Relaxed structures from a DFT study of the aqueous cleavage of the P-O bond of PO(OH)2-OSi(OH)3 (a cluster model of phosphosilicate glass) by F⁻; 3 further explicit waters

They can include metastable forms and fragments. Learned potentials proposed many of the starting structures.

The reactants' complex (1 F, 11 H, 10 O, 1 P and 1 Si atoms, charge -1, singlet), relaxed in B3LYP-D4 in a continuum of water:
24
pbc="F F F"
O 1.912 -1.581 -1.051
P 1.636 -0.108 -0.789
O 2.298 0.851 -1.722
O 2.053 0.275 0.696
O 0.055 0.045 -0.826
Si -1.247 0.958 -0.369
O -1.571 2.087 -1.481
O -0.906 1.675 1.06
O -2.517 -0.058 -0.287
F 0.385 -3.275 -0.422
O -1.478 -2.152 1.158
O 0.202 -0.446 2.477
O 0.735 2.929 -2.556
H 1.362 2.215 -2.27
H 1.461 -0.094 1.413
H -0.769 2.496 -1.914
H -0.559 1.08 1.761
H -2.33 -0.883 0.224
H -0.851 -2.641 0.573
H -2.01 -2.829 1.604
H -0.393 -1.171 2.162
H 0.382 -0.614 3.414
H 1.069 -2.504 -0.699
H 1.079 3.743 -2.156

The products' complex (1 F, 11 H, 10 O, 1 P and 1 Si atoms, charge -1, singlet), relaxed in B3LYP-D4 in a continuum of water:
24
pbc="F F F"
O -0.638 2.187 -0.166
P -1.897 1.373 -0.246
O -2.123 0.321 0.789
O -2.171 0.862 -1.709
O -0.439 -1.677 1.318
Si 1.081 -1.575 0.733
O 1.774 -3.056 0.853
O 1.993 -0.495 1.546
O 1.07 -1.244 -0.874
F -3.097 2.419 -0.122
O 0.944 1.918 2.021
O 1.496 1.269 -1.596
O -1.27 -1.49 -2.246
H -1.068 -0.929 1.131
H -1.842 -0.086 -1.913
H 1.745 -3.509 1.709
H 1.604 0.4 1.754
H 1.306 -0.312 -1.157
H 0.384 1.919 2.811
H 0.321 2.054 1.262
H 2.299 1.652 -1.212
H 0.747 1.681 -1.097
H -1.811 -2.182 -1.834
H -0.409 -1.504 -1.755

An intermediate (1 F, 11 H, 10 O, 1 P and 1 Si atoms, charge -1, singlet), relaxed in B3LYP-D4 in a continuum of water:
24
pbc="F F F"
O -1.265 1.856 0.178
P 0.069 1.572 1.01
O 1.419 1.463 0.315
O -0.017 1.637 2.629
O -0.287 -0.089 1.106
Si 0.592 -1.459 1.148
O 2.159 -1.047 0.875
O 0.459 -2.265 2.573
O 0.012 -2.546 0.08
F 0.199 3.349 1.089
O -0.505 -1.276 -2.256
O -2.633 -0.116 -0.976
O 1.354 0.666 -2.266
H 0.112 2.548 2.941
H -1.733 1.038 -0.16
H 2.186 -0.089 0.62
H 0.837 -1.847 3.361
H -0.175 -2.189 -0.825
H -0.54 -1.718 -3.117
H 0.182 -0.556 -2.335
H -2.968 -0.779 -0.354
H -1.938 -0.586 -1.497
H 1.106 1.431 -2.806
H 1.375 1.004 -1.331

An intermediate (1 F, 11 H, 10 O, 1 P and 1 Si atoms, charge -1, singlet), relaxed in B3LYP-D4 in a continuum of water:
24
pbc="F F F"
O 1.797 -1.774 -1.373
P 1.124 -2.501 -0.268
O 1.652 -2.392 1.113
O -0.073 -3.329 -0.547
O 0.619 1.534 0.472
Si -0.942 1.513 0.994
O -1.857 2.145 -0.201
O -1.18 2.52 2.261
O -1.387 0.002 1.418
F -1.463 0.563 -2.418
O 2.403 0.166 1.882
O -2.233 -1.46 -0.685
O 0.861 0.674 -2.065
H 2.24 -0.773 1.636
H 0.892 1.078 -1.153
H -1.838 1.678 -1.064
H -0.824 2.281 3.129
H -1.687 -0.602 0.683
H 1.308 1.034 1.002
H 3.314 0.346 1.604
H -2.007 -0.848 -1.417
H -1.6 -2.201 -0.769
H -0.339 0.589 -2.3
H 1.219 -0.241 -1.933

A reactant or product on its own (5 H, 7 O, 1 P and 1 Si atoms, singlet), relaxed in B3LYP-D4 in a continuum of water:
14
pbc="F F F"
O -0.582 2.115 -0.24
P 0.172 1.199 -1.285
O 1.062 1.993 -2.139
O -0.923 0.339 -2.044
O 0.894 0.078 -0.455
Si 0.481 -0.945 0.788
O 0.092 -2.417 0.239
O -0.746 -0.121 1.479
O 1.769 -1.212 1.728
H -0.997 1.615 0.496
H -1.496 0.835 -2.657
H -0.673 -2.53 -0.346
H -1.244 -0.471 2.234
H 2.19 -0.479 2.203

A reactant or product on its own (1 F, 2 H, 3 O and 1 P atoms, singlet), relaxed in B3LYP-D4 in a continuum of water:
7
pbc="F F F"
O 1.101 1.183 -0.368
P 0.052 0.221 -0.029
O -0.352 -0.856 -1.088
O 0.247 -0.695 1.223
F -1.298 0.974 0.269
H -0.39 -0.556 -2.015
H 0.64 -0.27 2.008
